Relaxed structures from a DFT study of these cases:
- an O vacancy with added H near the interface of amorphous SiO2 on amorphous InGaZnO4 (model 2)
- an O vacancy near the interface of amorphous SiO2 on amorphous InGaZnO4 (model 2)

They can include metastable forms and reference structures, such as a clean host or a free molecule. Learned potentials proposed many of the starting structures, and made any amorphous part.

A periodic cell (Ga20HIn20O149Si35Zn20, charge +1), relaxed in r2SCAN:
245
Lattice="11 0 0 0 11 0 0 0 26.7144" pbc="T T T"
In 8.289 5.679 0.032
H 0.681 6.361 0.031
O 3.486 9.05 0.145
In 0.122 9.394 0.073
Zn 9.049 1.23 0.256
O 7.063 1.364 0.276
O 7.279 3.876 0.534
Zn 10.759 3.593 0.6
O 6.672 6.901 0.75
O 9.803 10.644 1.036
O 7.014 9.502 1.067
Ga 2.667 10.594 1.135
Zn 2.697 7.647 1.327
Zn 6.233 0.238 1.63
O 3.891 6.237 1.672
O 1.466 9.232 1.742
O 4.323 0.003 1.849
O 9.562 2.525 1.79
Zn 2.398 2.572 1.766
O 1.066 4.085 1.986
O 9.089 5.567 2.015
O 1.674 0.873 2.169
In 8.729 9.15 2.409
Zn 10.577 0.827 2.481
Zn 10.41 7.095 2.525
In 7.84 3.401 2.612
In 5.656 6.633 2.593
O 3.585 3.405 2.941
O 1.328 6.898 2.852
In 2.729 5.28 3.167
O 6.543 1.885 3.258
O 7.344 7.586 3.516
Ga 4.488 10.22 3.544
O 8.88 10.908 3.539
O 6.677 5.003 3.596
Ga 1.536 8.612 3.643
In 0.006 3.702 3.735
O 3.441 8.717 3.655
O 6.31 10.222 3.734
Ga 8.4 5.971 3.834
Zn 4.773 2.39 4.021
O 0.135 1.722 4.211
Zn 1.883 0.888 4.316
O 9.076 4.101 4.334
O 4.358 6.243 4.401
O 3.819 0.633 4.521
Ga 7.308 0.657 4.511
O 9.947 6.754 4.501
O 0.87 10.064 4.596
O 1.495 4.68 5.04
Zn 10.053 0.18 5.132
Zn 6.824 8.666 5.112
Ga 5.658 5.132 5.319
Ga 3.635 7.703 5.436
O 1.707 7.797 5.511
O 4.517 3.628 5.604
O 8.601 1.413 5.658
O 4.947 9.027 5.889
Ga 2.704 3.649 6.12
O 6.544 6.723 6.13
O 8.226 9.605 6.08
O 6.153 0.972 6.21
O 2.283 1.835 6.25
In 0.167 6.36 6.167
In 9.009 3.302 6.429
O 6.999 4.229 6.369
In 4.274 0.079 6.53
Ga 1.028 9.514 6.456
O 10.932 0.012 6.903
O 3.89 6.701 7.014
O 9.475 5.331 7.101
O 2.637 9.896 7.247
Zn 7.852 0.436 7.319
Zn 6.117 2.709 7.261
Ga 7.663 5.811 7.311
Ga 0.837 1.518 7.416
O 10.858 3.067 7.431
O 10.809 8.349 7.425
Zn 5.487 7.764 7.472
Ga 8.978 8.859 7.555
O 2.741 4.141 7.883
O 8.002 2.305 8.13
O 1.006 6.114 8.188
O 8.139 7.42 8.333
Ga 2.913 5.982 8.366
O 4.376 0.639 8.571
Zn 3.302 2.531 8.849
Zn 0.05 4.48 8.766
O 8.333 10.146 8.773
O 5.351 3.08 8.984
O 5.367 8.786 9.01
O 1.636 1.445 9.071
O 7.147 5.246 9.051
Ga 0.61 7.845 9.22
In 3.474 9.735 9.169
O 2.524 7.757 9.531
Ga 8.564 2.716 9.815
O 4.133 5.777 9.789
Ga 8.67 6.184 9.793
Ga 5.611 4.657 9.909
O 0.468 9.601 10.015
Zn 9.784 10.582 10.024
O 9.928 1.519 10.145
O 9.449 4.399 10.154
O 10.273 7.095 10.215
In 6.975 8.95 10.289
In 5.232 1.357 10.421
Ga 0.662 1.989 10.51
O 3.64 2.653 10.827
O 0.999 3.83 10.777
O 3.451 10.613 11.05
O 7.311 2.161 11.087
Ga 3.665 7.093 11.119
O 7.835 7.128 11.157
O 6.053 10.636 11.293
O 8.684 9.742 11.51
Ga 2.694 3.929 11.639
O 5.87 4.745 11.738
In 1.53 10.122 11.735
O 5.274 7.882 11.838
Zn 10.528 4.675 11.91
O 0.884 1.113 12.091
O 2.953 5.693 12.219
In 9.62 7.953 12.231
O 2.678 8.277 12.26
In 7.59 0.4 12.437
Zn 6.905 3.401 12.659
In 4.366 9.66 12.747
O 10.75 6.311 12.823
In 6.656 6.42 12.755
Zn 1.437 7.05 13.154
O 0.28 9.065 13.288
O 2.55 3.425 13.407
O 6.165 1.849 13.473
O 8.068 4.748 13.506
O 10.326 3.476 13.592
O 8.983 0.744 13.815
O 8.136 7.582 13.813
O 2.425 10.491 13.787
In 0.924 2.103 13.891
In 3.441 5.072 14.248
O 5.604 10.484 14.166
O 5.257 6.214 14.395
Si 1.12 9.853 14.474
Si 9.161 4.116 14.558
Si 5.603 0.999 14.744
O 0.154 0.073 14.981
O 2.148 6.504 15.052
Si 9.509 10.997 15.114
O 4.143 1.536 15.21
Si 8.15 8.117 15.339
O 8.933 9.515 15.296
O 8.287 3.046 15.413
O 4.011 8.236 15.594
O 1.627 2.467 15.733
O 9.849 5.036 15.728
Si 5.281 7.232 15.694
O 1.42 8.914 15.747
O 6.588 8.136 15.795
O 6.59 1.163 16.035
Si 2.506 7.761 16.03
Si 3.154 2.404 16.129
O 3.856 3.982 16.151
O 9.184 0.799 16.468
Si 7.982 1.871 16.473
O 8.882 7.266 16.484
O 5.067 6.221 16.944
Si 9.403 5.86 17.056
Si 4.654 4.734 17.411
O 2.542 7.481 17.608
O 3.181 1.92 17.658
O 5.939 3.886 17.8
O 8.237 5.095 17.876
O 7.997 2.436 17.986
O 10.556 6.186 18.15
O 0.774 0.754 18.448
Si 7.413 3.849 18.475
O 3.686 4.789 18.678
Si 2.056 1.74 18.795
Si 2.602 7.887 19.171
O 1.443 3.158 19.268
O 9.915 9.745 19.329
O 3.001 9.431 19.416
Si 10.9 0.028 19.618
Si 10.88 6.526 19.708
O 1.171 7.488 19.784
O 2.945 1.053 19.97
O 3.698 7.028 19.979
O 7.373 3.893 20.084
Si 3.829 5.438 20.163
O 9.959 1.103 20.413
O 0.131 5.112 20.48
O 9.746 7.394 20.493
Si 2.618 10.569 20.514
Si 1.283 3.982 20.648
Si 9.359 8.956 20.678
O 1.022 10.498 20.679
O 5.257 5.213 20.821
O 2.659 4.754 21.037
O 7.779 8.989 21.084
Si 6.56 4.456 21.362
O 1.006 2.876 21.799
Si 9.441 0.56 21.857
O 9.895 9.954 21.911
O 3.316 10.398 21.933
O 7.822 0.479 22.004
O 7.457 5.503 22.182
O 6.061 3.24 22.298
Si 7.331 9.944 22.345
O 5.748 9.743 22.454
O 10.075 1.516 22.995
Si 4.481 10.557 23.013
Si 0.496 2.274 23.191
O 4.982 1.06 23.282
O 9.724 5.005 23.387
Si 8.331 5.85 23.487
O 8.891 7.378 23.46
Si 5.457 2.554 23.603
O 7.951 9.697 23.847
O 1.432 1.236 24.035
O 4.1 3.285 24.174
O 1.13 5.972 24.204
O 0.521 3.482 24.264
O 3.911 9.944 24.391
Si 10.89 4.935 24.469
Si 8.95 8.605 24.503
O 6.572 2.651 24.793
O 7.569 5.528 24.849
O 3.393 7.373 24.841
O 10.423 9.071 24.923
Si 2.301 6.288 25.265
Si 4.117 8.734 25.421
O 5.711 8.517 25.573
Si 1.266 1.35 25.656
Si 3.606 3.45 25.696
O 2.967 4.927 25.839
O 8.287 8.094 25.942
O 10.38 5.086 26.04
O 10.842 1.881 26.224
O 2.444 2.4 26.245
O 1.625 10.895 26.274
Si 6.439 2.763 26.408
O 1.421 6.969 26.537
O 4.847 3.076 26.687
Si 6.842 8.323 26.695

A periodic cell (Ga20HIn20O149Si35Zn20, charge +1), relaxed in r2SCAN:
245
Lattice="11 0 0 0 11 0 0 0 26.7144" pbc="T T T"
In 8.31 5.606 0.029
Zn 9.082 1.121 0.23
O 7.034 1.367 0.213
O 3.57 9.058 0.171
Zn 10.785 3.55 0.603
O 7.248 3.863 0.565
O 6.724 6.876 0.757
O 9.934 10.524 0.957
O 6.907 9.463 1.107
Ga 2.698 10.564 1.131
Zn 2.662 7.582 1.248
Zn 6.166 0.518 1.689
O 9.556 2.429 1.742
Zn 2.442 2.572 1.733
O 3.906 6.215 1.67
O 1.508 9.23 1.776
O 4.345 10.997 1.879
O 1.068 4.042 2.021
O 9.092 5.49 2.031
H 6.591 9.222 2.004
O 1.729 0.87 2.157
Zn 10.682 0.809 2.387
In 9.126 9.089 2.444
Zn 10.519 6.862 2.472
In 7.902 3.365 2.614
In 5.667 6.531 2.593
O 1.39 6.857 2.88
O 3.623 3.367 2.952
In 2.759 5.242 3.165
O 6.576 1.837 3.258
O 7.339 7.537 3.478
O 8.94 10.861 3.505
O 6.705 4.938 3.61
Ga 1.589 8.589 3.623
Ga 4.503 10.185 3.56
O 3.488 8.675 3.688
O 6.336 10.155 3.665
In 0.056 3.667 3.792
Ga 8.411 5.948 3.833
Zn 4.793 2.356 4.061
O 0.171 1.676 4.176
Zn 1.925 0.86 4.31
O 9.107 4.045 4.34
O 4.381 6.186 4.416
O 3.858 0.598 4.545
Ga 7.362 0.564 4.497
O 9.975 6.686 4.497
O 0.909 10.031 4.591
Zn 10.119 0.18 5.103
O 1.532 4.656 5.06
Zn 6.858 8.593 5.088
Ga 5.685 5.091 5.334
Ga 3.665 7.665 5.443
O 1.735 7.769 5.52
O 8.633 1.362 5.639
O 4.551 3.583 5.635
O 4.995 8.988 5.888
Ga 2.731 3.619 6.136
O 6.576 6.68 6.125
O 8.236 9.563 6.054
O 6.19 0.922 6.186
O 2.294 1.813 6.241
In 0.193 6.341 6.172
In 9.024 3.258 6.426
O 7.027 4.189 6.377
Ga 1.059 9.481 6.449
In 4.323 0.021 6.546
O 10.962 10.982 6.893
O 3.924 6.674 7.026
O 9.505 5.29 7.115
Zn 7.88 0.404 7.309
Zn 6.131 2.669 7.262
Ga 7.694 5.774 7.315
O 2.667 9.865 7.251
Ga 0.861 1.486 7.418
O 10.875 3.032 7.421
O 10.826 8.324 7.419
Zn 5.525 7.735 7.477
Ga 8.995 8.832 7.539
O 2.763 4.12 7.893
O 8.016 2.269 8.127
O 1.025 6.093 8.193
O 8.158 7.392 8.319
Ga 2.931 5.962 8.373
O 4.4 0.62 8.573
Zn 0.029 4.469 8.74
O 8.354 10.118 8.757
Zn 3.318 2.51 8.858
O 5.371 3.059 8.986
O 5.388 8.775 9.003
O 1.653 1.424 9.077
O 7.159 5.227 9.053
Ga 0.622 7.825 9.223
In 3.491 9.714 9.18
O 2.537 7.74 9.538
Ga 8.573 2.694 9.815
O 4.144 5.759 9.8
Ga 8.678 6.17 9.797
Ga 5.622 4.638 9.913
O 0.48 9.584 10.013
Zn 9.794 10.564 10.018
O 9.943 1.501 10.133
O 9.458 4.381 10.151
O 10.281 7.081 10.214
In 6.981 8.94 10.296
In 5.246 1.345 10.43
Ga 0.672 1.98 10.51
O 3.658 2.646 10.831
O 1.01 3.816 10.786
O 7.325 2.147 11.093
Ga 3.671 7.079 11.129
O 3.46 10.6 11.054
O 7.842 7.119 11.156
O 6.06 10.624 11.298
O 8.69 9.735 11.507
Ga 2.704 3.917 11.645
O 5.885 4.734 11.738
In 1.535 10.114 11.735
O 5.279 7.875 11.839
Zn 10.542 4.664 11.913
O 0.887 1.105 12.093
O 2.957 5.682 12.227
In 9.627 7.945 12.232
O 2.682 8.266 12.268
In 7.59 0.385 12.45
Zn 6.918 3.393 12.665
O 10.758 6.304 12.823
In 6.664 6.411 12.758
In 4.365 9.647 12.76
Zn 1.442 7.042 13.167
O 0.278 9.065 13.284
O 2.561 3.414 13.412
O 6.16 1.848 13.475
O 8.075 4.746 13.509
O 10.332 3.474 13.602
O 8.98 0.747 13.823
O 8.14 7.585 13.81
O 2.423 10.487 13.788
In 0.93 2.098 13.894
O 5.61 10.484 14.167
In 3.443 5.065 14.259
O 5.257 6.214 14.389
Si 1.115 9.852 14.473
Si 9.165 4.115 14.567
Si 5.603 0.999 14.75
O 0.152 0.073 14.983
Si 9.507 0.002 15.124
O 2.15 6.498 15.067
O 4.141 1.526 15.226
Si 8.147 8.12 15.337
O 8.93 9.519 15.302
O 8.285 3.05 15.42
O 4.008 8.238 15.581
O 1.631 2.468 15.736
O 9.846 5.038 15.738
Si 5.28 7.234 15.686
O 1.412 8.909 15.742
O 6.582 8.144 15.783
O 6.591 1.166 16.039
Si 2.506 7.766 16.036
Si 3.156 2.404 16.14
O 3.868 3.979 16.153
O 9.182 0.807 16.477
Si 7.978 1.878 16.485
O 8.868 7.265 16.484
O 5.071 6.224 16.936
Si 9.39 5.862 17.065
Si 4.644 4.745 17.419
O 2.551 7.519 17.617
O 3.174 1.94 17.674
O 5.917 3.897 17.849
O 8.221 5.096 17.88
O 7.979 2.444 17.997
O 10.538 6.197 18.158
O 0.756 0.784 18.432
Si 7.401 3.856 18.501
O 3.645 4.832 18.658
Si 2.033 1.77 18.799
Si 2.583 7.924 19.183
O 1.417 3.191 19.261
O 9.87 9.786 19.302
O 2.993 9.463 19.444
Si 10.869 0.058 19.593
Si 10.857 6.561 19.713
O 1.137 7.537 19.77
O 2.904 1.084 19.988
O 3.662 7.054 19.997
O 7.379 3.906 20.113
Si 3.806 5.464 20.15
O 9.948 1.144 20.395
O 0.126 5.154 20.494
O 9.707 7.434 20.476
Si 2.575 10.6 20.532
Si 1.268 4.009 20.649
Si 9.313 8.997 20.651
O 0.978 10.507 20.655
O 5.257 5.245 20.758
O 2.656 4.763 21.034
O 7.728 9.05 21.044
Si 6.529 4.488 21.364
Si 9.429 0.6 21.838
O 0.994 2.894 21.79
O 9.85 9.986 21.887
O 7.808 0.551 21.965
O 3.223 10.447 21.979
O 7.396 5.542 22.207
O 5.975 3.29 22.293
Si 7.278 10.027 22.289
O 5.689 9.896 22.37
O 10.08 1.526 22.988
Si 4.419 10.633 23.023
Si 0.494 2.297 23.188
O 4.842 1.156 23.334
O 9.643 5.029 23.42
Si 8.275 5.91 23.506
O 8.841 7.434 23.464
Si 5.359 2.647 23.617
O 7.86 9.75 23.798
O 1.451 1.27 24.026
O 4.044 3.442 24.203
O 0.497 3.513 24.244
O 0.998 6.037 24.282
O 3.941 9.949 24.4
Si 10.817 4.938 24.5
Si 8.909 8.706 24.455
O 6.508 2.721 24.781
O 3.328 7.382 24.834
O 10.367 9.231 24.82
O 7.499 5.643 24.877
Si 2.124 6.431 25.378
Si 4.095 8.709 25.407
O 5.697 8.443 25.539
Si 1.296 1.344 25.649
Si 3.532 3.586 25.726
O 2.81 5.021 25.929
O 8.286 8.256 25.945
O 10.248 4.946 26.046
O 10.863 1.837 26.22
O 1.7 10.888 26.248
O 2.43 2.444 26.252
Si 6.392 2.798 26.394
O 1.327 7.257 26.537
Si 6.827 8.248 26.639
In 0.293 9.235 26.624
O 4.807 3.165 26.688

A periodic cell (Ga20HIn20O149Si35Zn20, charge +1), relaxed in r2SCAN:
245
Lattice="11 0 0 0 11 0 0 0 26.7144" pbc="T T T"
In 0.269 9.224 0.001
Zn 9.085 1.161 0.243
H 5.738 6.398 0.205
O 3.602 9.07 0.171
O 7.045 1.383 0.287
O 7.241 3.907 0.528
Zn 10.828 3.535 0.596
O 6.49 6.857 0.623
O 7.008 9.435 1.043
O 9.907 10.554 0.961
Ga 2.713 10.586 1.14
Zn 2.672 7.6 1.248
Zn 6.267 0.218 1.637
O 3.984 6.285 1.681
O 9.565 2.486 1.751
Zn 2.45 2.567 1.756
O 1.547 9.242 1.793
O 4.358 0.034 1.87
O 1.086 4.059 2.012
O 9.041 5.589 1.983
O 1.715 0.878 2.164
In 8.855 9.136 2.347
Zn 10.636 0.794 2.424
Zn 10.481 7.031 2.475
In 7.861 3.41 2.582
In 5.607 6.752 2.787
O 3.632 3.416 2.929
O 1.385 6.883 2.868
In 2.748 5.269 3.147
O 6.574 1.903 3.267
O 7.369 7.613 3.485
O 8.917 10.897 3.485
O 6.686 5.033 3.612
Ga 1.617 8.603 3.636
Ga 4.517 10.234 3.551
O 3.532 8.694 3.702
O 6.342 10.233 3.722
In 0.035 3.666 3.757
Ga 8.413 5.973 3.822
Zn 4.798 2.384 4.022
O 0.151 1.684 4.19
Zn 1.908 0.874 4.315
O 9.091 4.088 4.304
O 3.847 0.632 4.54
Ga 7.354 0.663 4.486
O 4.334 6.209 4.465
O 9.976 6.726 4.47
O 0.922 10.044 4.597
O 1.512 4.664 5.046
Zn 10.084 0.144 5.103
Zn 6.874 8.694 5.111
Ga 5.684 5.097 5.337
Ga 3.662 7.708 5.497
O 1.74 7.783 5.521
O 8.643 1.391 5.642
O 4.54 3.601 5.616
O 5.013 9.017 5.92
Ga 2.723 3.636 6.123
O 6.578 6.704 6.11
O 8.296 9.596 6.061
O 6.195 0.956 6.213
O 2.29 1.829 6.244
In 0.195 6.346 6.152
In 9.029 3.285 6.414
O 7.025 4.204 6.378
In 4.32 0.06 6.54
Ga 1.058 9.501 6.454
O 10.956 10.995 6.893
O 9.501 5.316 7.082
O 3.934 6.711 7.063
O 2.678 9.867 7.239
Zn 7.892 0.424 7.308
Zn 6.142 2.684 7.276
Ga 7.694 5.796 7.301
Ga 0.85 1.505 7.409
O 10.871 3.055 7.427
O 10.838 8.334 7.424
Zn 5.556 7.749 7.488
Ga 9.014 8.849 7.555
O 2.766 4.132 7.884
O 8.028 2.291 8.126
O 1.024 6.101 8.188
O 8.158 7.409 8.315
Ga 2.929 5.97 8.381
O 4.393 0.628 8.577
Zn 3.317 2.519 8.848
Zn 0.056 4.473 8.759
O 8.355 10.132 8.765
O 5.372 3.067 8.993
O 7.154 5.248 9.042
O 5.393 8.776 9.022
O 1.649 1.434 9.065
Ga 0.624 7.831 9.221
In 3.497 9.716 9.172
O 2.537 7.746 9.544
Ga 8.577 2.704 9.815
O 4.136 5.755 9.811
Ga 8.676 6.18 9.793
Ga 5.626 4.649 9.911
O 0.481 9.59 10.013
Zn 9.799 10.573 10.024
O 9.942 1.51 10.143
O 9.455 4.393 10.149
O 10.278 7.091 10.211
In 6.989 8.951 10.303
In 5.239 1.349 10.432
Ga 0.677 1.98 10.505
O 3.644 2.642 10.826
O 1.006 3.821 10.775
O 7.326 2.154 11.091
Ga 3.671 7.082 11.133
O 3.462 10.598 11.051
O 7.841 7.123 11.158
O 6.062 10.632 11.305
O 8.695 9.739 11.511
Ga 2.702 3.923 11.638
O 5.886 4.737 11.737
In 1.539 10.111 11.735
O 5.279 7.874 11.848
Zn 10.534 4.665 11.91
O 0.889 1.102 12.087
O 2.953 5.684 12.228
In 9.627 7.946 12.233
O 2.683 8.268 12.272
In 7.6 0.398 12.444
Zn 6.912 3.393 12.665
O 10.754 6.303 12.82
In 6.662 6.412 12.761
In 4.369 9.65 12.757
Zn 1.439 7.04 13.16
O 0.28 9.06 13.286
O 2.553 3.413 13.403
O 6.164 1.842 13.475
O 8.068 4.743 13.516
O 10.325 3.472 13.596
O 8.988 0.738 13.824
O 8.14 7.578 13.813
O 2.423 10.486 13.789
In 0.923 2.094 13.885
O 5.6 10.478 14.176
In 3.438 5.059 14.255
O 5.253 6.204 14.396
Si 1.119 9.847 14.474
Si 9.16 4.108 14.566
Si 5.6 0.994 14.749
O 0.154 0.064 14.989
O 2.143 6.491 15.056
Si 9.51 10.989 15.124
O 4.139 1.533 15.215
Si 8.147 8.11 15.342
O 8.931 9.507 15.304
O 8.285 3.034 15.415
O 4.006 8.222 15.601
O 1.619 2.465 15.726
O 9.84 5.025 15.743
Si 5.278 7.22 15.696
O 1.416 8.903 15.745
O 6.582 8.13 15.789
O 6.586 1.158 16.04
Si 2.499 7.749 16.034
Si 3.143 2.396 16.131
O 3.847 3.974 16.156
O 9.179 0.791 16.477
Si 7.978 1.864 16.48
O 8.87 7.255 16.489
O 5.072 6.208 16.946
Si 9.382 5.848 17.069
Si 4.642 4.727 17.417
O 2.524 7.471 17.612
O 3.154 1.909 17.658
O 5.914 3.866 17.82
O 8.205 5.087 17.88
O 7.987 2.431 17.992
O 10.526 6.171 18.171
O 0.73 0.765 18.448
Si 7.392 3.837 18.488
O 3.662 4.801 18.673
Si 2.019 1.745 18.789
O 1.417 3.173 19.249
Si 2.57 7.889 19.174
O 9.866 9.754 19.336
O 2.968 9.435 19.409
Si 10.859 0.033 19.618
Si 10.851 6.526 19.725
O 1.135 7.497 19.782
O 2.901 1.057 19.969
O 3.662 7.034 19.989
O 7.351 3.877 20.099
Si 3.806 5.444 20.16
O 9.93 1.104 20.431
O 0.117 5.115 20.502
O 9.71 7.399 20.5
Si 2.578 10.571 20.508
Si 1.268 3.977 20.644
Si 9.322 8.961 20.688
O 0.983 10.489 20.669
O 5.245 5.231 20.797
O 2.647 4.744 21.034
O 7.74 9.011 21.099
Si 6.528 4.46 21.364
O 1.009 2.841 21.769
Si 9.443 0.558 21.887
O 9.87 9.945 21.926
O 3.267 10.399 21.931
O 7.827 0.499 22.06
O 7.43 5.505 22.184
O 5.998 3.271 22.317
Si 7.299 9.97 22.361
O 5.712 9.846 22.455
O 10.108 1.5 23.016
Si 4.418 10.614 23.016
Si 0.532 2.263 23.185
O 4.832 1.141 23.301
O 9.674 4.951 23.409
Si 8.31 5.838 23.486
O 8.905 7.352 23.456
Si 5.363 2.618 23.627
O 7.891 9.651 23.86
O 1.476 1.231 24.031
O 4.049 3.42 24.207
O 0.583 3.5 24.218
O 1.025 6.033 24.27
O 3.878 9.967 24.39
Si 10.87 4.907 24.474
Si 8.952 8.596 24.478
O 6.494 2.655 24.808
O 3.355 7.374 24.845
O 7.515 5.566 24.852
O 10.383 9.136 24.89
Si 2.138 6.428 25.382
Si 4.081 8.735 25.392
O 5.699 8.484 25.469
Si 1.302 1.323 25.653
Si 3.533 3.568 25.729
O 2.835 5.018 25.932
O 8.282 8.04 25.933
O 10.305 4.92 26.019
O 10.867 1.843 26.198
O 2.435 2.428 26.252
O 1.687 10.873 26.27
Si 6.388 2.78 26.422
O 1.352 7.247 26.545
Si 6.828 8.371 26.584
O 4.806 3.182 26.699
In 8.396 5.605 26.689

A periodic cell (Ga20HIn20O149Si35Zn20, charge +3), relaxed in HSE06:
245
Lattice="11 0 0 0 11 0 0 0 26.7144" pbc="T T T"
O 4.711 3.092 -0.001
O 1.228 6.969 0
Zn 8.908 0.94 0.249
O 6.876 1.326 0.189
O 3.544 9.052 0.157
Zn 10.562 3.276 0.473
O 7.209 3.841 0.591
Zn 5.64 0.02 0.728
O 6.67 6.812 0.677
O 6.667 9.408 0.829
O 9.584 10.258 1.056
Zn 2.738 7.596 1.248
Ga 2.484 10.534 1.173
Zn 0.252 5.976 1.474
O 9.363 2.291 1.682
Zn 2.244 2.585 1.667
O 9.314 5.968 1.747
O 3.969 6.233 1.719
O 1.357 9.125 1.741
O 4.148 0.049 1.828
O 0.801 4.05 1.831
O 1.521 0.861 2.137
In 8.082 9.55 2.426
In 5.764 6.677 2.537
Zn 10.504 0.823 2.55
In 7.869 3.38 2.659
O 1.421 6.755 2.891
O 3.245 3.35 3.07
In 2.949 5.366 3.336
O 7.509 7.74 3.336
O 8.867 0.066 3.546
O 6.519 2.126 3.52
O 6.904 5.171 3.507
Ga 8.702 6.138 3.527
Ga 4.546 10.268 3.5
Ga 1.54 8.509 3.633
O 3.473 8.773 3.657
O 6.385 10.263 3.724
In 0.251 3.685 3.826
Zn 4.669 2.448 4.02
O 9.301 4.305 4.065
O 0.157 1.733 4.261
Zn 1.889 0.852 4.357
O 4.555 6.354 4.386
O 3.867 0.627 4.536
Ga 7.287 0.813 4.578
O 9.938 7.094 4.609
O 0.886 9.999 4.571
H 9.496 7.905 4.973
O 1.571 4.763 5.117
Zn 10.022 0.024 5.198
Zn 6.929 8.645 5.165
Ga 5.853 5.191 5.254
Ga 3.74 7.793 5.447
O 4.572 3.789 5.517
O 1.804 7.77 5.478
O 8.688 1.432 5.717
O 8.687 9.244 5.777
O 5.095 9.063 5.884
O 6.649 6.765 6.111
O 2.364 1.911 6.233
Ga 2.81 3.712 6.176
O 6.256 0.981 6.273
O 7.135 4.244 6.285
In 0.313 6.386 6.256
In 9.142 3.334 6.431
Ga 1.145 9.526 6.45
In 4.385 0.082 6.557
O 0.08 0.034 6.868
O 9.577 5.355 6.893
O 3.942 6.762 7.004
O 2.777 9.86 7.211
Zn 6.23 2.812 7.285
Ga 7.807 5.851 7.255
Zn 7.973 0.631 7.447
Ga 0.924 1.558 7.404
O 10.96 3.116 7.445
O 10.976 8.353 7.437
Zn 5.56 7.738 7.512
Ga 9.129 8.854 7.513
O 2.852 4.196 7.922
O 8.092 2.46 8.156
O 1.081 6.104 8.253
O 8.309 7.406 8.27
Ga 2.999 6.053 8.398
O 4.431 0.656 8.585
O 8.487 10.206 8.57
Zn 3.36 2.554 8.884
Zn 0.248 4.428 8.896
O 5.416 3.123 8.98
O 7.217 5.298 8.974
O 5.458 8.83 8.998
O 1.692 1.479 9.063
In 3.551 9.748 9.19
Ga 0.67 7.871 9.274
O 2.579 7.783 9.546
O 4.254 5.868 9.778
Ga 8.725 6.212 9.795
Ga 8.638 2.754 9.878
Ga 5.701 4.711 9.889
O 0.481 9.622 10.033
Zn 9.761 10.559 10.028
O 9.971 1.509 10.117
O 9.504 4.431 10.167
O 10.305 7.136 10.231
In 5.315 1.407 10.421
Ga 0.702 1.938 10.522
In 6.845 8.87 10.494
O 3.716 2.662 10.839
O 1.037 3.792 10.779
O 7.363 2.152 11.097
O 3.439 10.553 11.069
Ga 3.699 7.08 11.173
O 7.846 7.083 11.172
O 6.039 10.677 11.296
O 8.625 9.71 11.461
Ga 2.729 3.892 11.671
O 5.968 4.75 11.704
In 1.53 10.097 11.755
O 5.31 7.908 11.869
Zn 10.548 4.651 11.964
O 0.91 1.097 12.109
O 3.02 5.649 12.218
In 9.624 7.948 12.244
O 2.695 8.236 12.298
In 7.552 0.373 12.484
Zn 6.917 3.384 12.686
O 10.767 6.314 12.807
In 6.697 6.374 12.812
In 4.307 9.656 12.814
Zn 1.436 7.044 13.216
O 0.279 9.057 13.278
O 2.526 3.422 13.423
O 6.159 1.84 13.483
O 10.314 3.437 13.601
O 8.068 4.715 13.564
O 8.96 0.628 13.836
O 8.147 7.578 13.812
O 2.412 10.461 13.798
In 0.919 2.084 13.913
O 5.605 10.484 14.144
In 3.427 5.05 14.287
O 5.242 6.201 14.385
Si 1.105 9.832 14.486
Si 9.161 4.06 14.599
Si 5.591 0.987 14.754
O 0.144 0.049 14.991
O 2.151 6.484 15.076
O 4.131 1.512 15.217
Si 9.503 10.927 15.152
O 8.302 2.968 15.424
Si 8.147 8.066 15.361
O 8.989 9.427 15.355
O 4.001 8.217 15.59
O 1.629 2.442 15.736
Si 5.271 7.214 15.691
O 1.406 8.879 15.738
O 9.855 4.964 15.764
O 6.574 8.123 15.766
O 6.576 1.121 16.037
Si 3.149 2.378 16.146
Si 2.504 7.748 16.053
O 3.856 3.952 16.151
O 9.158 0.728 16.494
Si 7.967 1.808 16.493
O 8.804 7.153 16.49
O 5.055 6.195 16.927
Si 9.388 5.785 17.088
Si 4.643 4.715 17.414
O 2.539 7.5 17.627
O 3.159 1.903 17.672
O 5.925 3.873 17.807
O 8.259 5.002 17.934
O 7.951 2.365 18.001
O 10.548 6.162 18.146
O 0.746 0.733 18.428
Si 7.385 3.779 18.5
O 3.646 4.788 18.653
Si 2.017 1.723 18.792
Si 2.57 7.882 19.198
O 1.389 3.133 19.265
O 9.87 9.731 19.279
O 2.978 9.416 19.472
Si 10.856 0.008 19.581
Si 10.848 6.512 19.703
O 1.128 7.482 19.781
O 2.892 1.042 19.977
O 3.648 7.005 20
O 7.308 3.784 20.106
Si 3.778 5.415 20.145
O 9.907 1.078 20.371
O 9.688 7.38 20.45
O 0.098 5.105 20.486
Si 2.556 10.568 20.53
Si 1.239 3.965 20.638
Si 9.291 8.938 20.608
O 0.959 10.486 20.663
O 5.213 5.179 20.774
O 2.623 4.718 21.021
O 7.702 8.986 20.994
Si 6.476 4.396 21.341
Si 9.387 0.524 21.803
O 0.964 2.87 21.806
O 9.812 9.916 21.86
O 7.772 0.468 21.965
O 3.213 10.451 21.98
O 7.378 5.451 22.143
O 5.919 3.22 22.303
Si 7.256 9.936 22.251
O 5.668 9.805 22.377
O 10.04 1.445 22.958
Si 4.412 10.565 23.016
Si 0.45 2.205 23.156
O 4.893 1.052 23.421
O 9.586 4.867 23.395
Si 8.248 5.798 23.434
O 8.877 7.298 23.408
Si 5.325 2.58 23.627
O 7.849 9.619 23.756
O 1.392 1.158 24
O 3.961 3.307 24.202
O 0.437 3.369 24.286
O 0.89 5.923 24.337
Si 8.882 8.561 24.398
O 3.881 9.876 24.384
Si 10.739 4.791 24.483
O 6.442 2.76 24.812
O 7.446 5.554 24.793
O 3.098 7.34 24.901
O 10.326 9.072 24.864
Si 2.012 6.275 25.433
O 5.553 8.22 25.41
Si 3.981 8.624 25.369
Si 1.192 1.217 25.604
Si 3.451 3.457 25.711
O 8.204 8.076 25.849
O 2.753 4.896 25.94
O 10.168 4.811 26.034
O 10.72 1.593 26.177
O 2.322 2.325 26.245
O 1.569 10.769 26.247
Si 6.315 2.803 26.417
Si 6.718 8.154 26.493
In 8.24 5.593 26.637
In 0.09 9.234 26.697
